Relaxed structures: P-3m1 MgAl2C2(0001) on R-3m Ba3V2O8(0001)

3 cells of MgAl2C2(0001) on 1 of Ba3V2O8(0001), with [01-10] along [1-210]; the film is strained by −1.4% and −1.4% in the plane and +0.7% along its normal. The learned potential PET-MAD placed the film on the substrate, for up to three pairs of terminations. DFT then relaxed up to 6 Å on each side of the interface, with the rest of the substrate held and the rest of the film rigid, and the same atoms of each slab alone.

The interface (24 Al, 9 Ba, 24 C, 12 Mg, 24 O and 6 V atoms), relaxed in r2SCAN+rVV10:
99
Lattice="5.7508 0 0 -2.8754 4.9803 0 0 0 57.6" pbc="T T F"
Ba -2.87 4.979 7.186
O 2.853 0.064 7.634
O 4.268 2.442 7.644
O 1.503 2.477 7.648
V 2.876 1.658 8.236
Ba 0.001 3.327 9.725
O 2.874 4.974 9.652
O 2.877 1.642 9.947
V 0 0 11.363
O 0 1.615 11.929
O -1.476 4.173 11.929
O 1.476 4.173 11.929
Ba 2.875 1.66 12.504
Ba 0 3.32 14.135
O 1.399 0.808 14.71
O 4.352 0.808 14.71
O 2.875 3.365 14.71
V 0 0 15.293
O 0 3.32 16.738
Ba 2.875 1.66 16.867
O 0 0 16.996
V 0 3.32 18.441
O -1.399 2.512 19.025
O 1.399 2.512 19.025
O 0 4.936 19.025
Ba 0 0 19.599
Ba 2.875 1.66 21.231
O 0 1.705 21.805
O -1.399 4.128 21.805
O 1.399 4.128 21.805
V 0.004 3.319 22.373
O 0.245 3.399 24.047
Ba 2.588 4.875 24.011
O 3.283 2.067 24.236
O 1.452 0.506 25.722
V 2.74 1.592 25.8
Ba -0.308 3.22 26.52
O 4.06 0.884 26.69
O 2.266 2.934 26.781
Al 4.543 0.96 28.747
Al 1.863 2.716 28.789
C 0.744 1.097 29.206
Al -1.181 4.411 29.17
C 3.706 2.671 29.442
C 0.769 4.307 29.38
Mg -0.133 2.595 30.838
Mg 2.788 1.111 30.973
Mg 2.569 4.322 30.975
C 4.603 1.019 32.507
C 1.737 2.687 32.505
C -1.151 4.359 32.511
Al 0.772 1.028 32.969
Al 3.666 2.7 32.975
Al 0.751 4.336 32.978
Al 4.605 1.029 34.723
Al 1.729 2.689 34.723
Al -1.146 4.349 34.723
C 0.77 1.029 35.195
C 3.645 2.689 35.195
C 0.77 4.349 35.195
Mg 2.688 1.029 36.752
Mg -0.188 2.689 36.752
Mg 2.688 4.349 36.752
C 4.605 1.03 38.31
C 1.729 2.69 38.31
C -1.146 4.35 38.31
Al 0.771 1.03 38.782
Al 3.646 2.69 38.782
Al 0.771 4.35 38.782
Al 4.605 1.029 40.523
Al 1.729 2.689 40.523
Al -1.146 4.349 40.523
C 0.77 1.029 40.995
C 3.645 2.689 40.995
C 0.77 4.349 40.995
Mg 2.688 1.029 42.552
Mg -0.188 2.689 42.552
Mg 2.688 4.349 42.552
C 4.605 1.03 44.11
C 1.729 2.69 44.11
C -1.146 4.35 44.11
Al 0.771 1.03 44.582
Al 3.646 2.69 44.582
Al 0.771 4.35 44.582
Al 4.604 1.029 46.328
Al 1.728 2.689 46.328
Al -1.147 4.349 46.328
C 0.77 1.03 46.795
C 3.645 2.69 46.795
C 0.77 4.35 46.795
Mg 2.688 1.031 48.355
Mg -0.188 2.691 48.355
Mg 2.688 4.351 48.355
C 4.604 1.028 49.936
C 1.729 2.688 49.936
C -1.147 4.348 49.936
Al 0.769 1.028 50.383
Al 3.644 2.689 50.383
Al 0.769 4.349 50.383

The strained slab of P-3m1 MgAl2C2(0001) alone (24 Al, 24 C and 12 Mg atoms), relaxed in r2SCAN+rVV10:
60
Lattice="5.7508 0 0 -2.8754 4.9803 0 0 0 34.56" pbc="T T F"
Al 4.573 1.027 6.556
Al 1.698 2.687 6.556
Al -1.178 4.348 6.556
C 0.739 1.028 6.997
C 3.615 2.687 6.998
C 0.739 4.347 6.997
Mg 2.656 1.026 8.569
Mg -0.22 2.687 8.569
Mg 2.656 4.347 8.569
C 4.573 1.026 10.134
C 1.698 2.686 10.134
C -1.178 4.346 10.134
Al 0.739 1.026 10.604
Al 3.614 2.686 10.604
Al 0.739 4.346 10.604
Al 4.573 1.025 12.351
Al 1.698 2.685 12.351
Al -1.177 4.345 12.351
C 0.739 1.025 12.824
C 3.614 2.685 12.824
C 0.739 4.345 12.824
Mg 2.657 1.025 14.381
Mg -0.219 2.686 14.381
Mg 2.656 4.346 14.381
C 4.573 1.026 15.939
C 1.698 2.686 15.939
C -1.177 4.346 15.939
Al 0.739 1.026 16.41
Al 3.615 2.686 16.41
Al 0.739 4.346 16.41
Al 4.573 1.025 18.152
Al 1.698 2.685 18.152
Al -1.177 4.345 18.152
C 0.739 1.025 18.624
C 3.614 2.685 18.624
C 0.739 4.345 18.624
Mg 2.657 1.025 20.181
Mg -0.219 2.686 20.181
Mg 2.656 4.346 20.181
C 4.573 1.026 21.739
C 1.698 2.686 21.739
C -1.177 4.346 21.739
Al 0.739 1.026 22.211
Al 3.615 2.686 22.211
Al 0.739 4.346 22.211
Al 4.572 1.026 23.956
Al 1.697 2.686 23.956
Al -1.179 4.346 23.956
C 0.739 1.026 24.424
C 3.614 2.686 24.424
C 0.739 4.346 24.424
Mg 2.656 1.027 25.984
Mg -0.219 2.687 25.984
Mg 2.656 4.347 25.984
C 4.573 1.024 27.564
C 1.697 2.684 27.564
C -1.178 4.345 27.564
Al 0.738 1.025 28.012
Al 3.613 2.685 28.012
Al 0.738 4.345 28.012
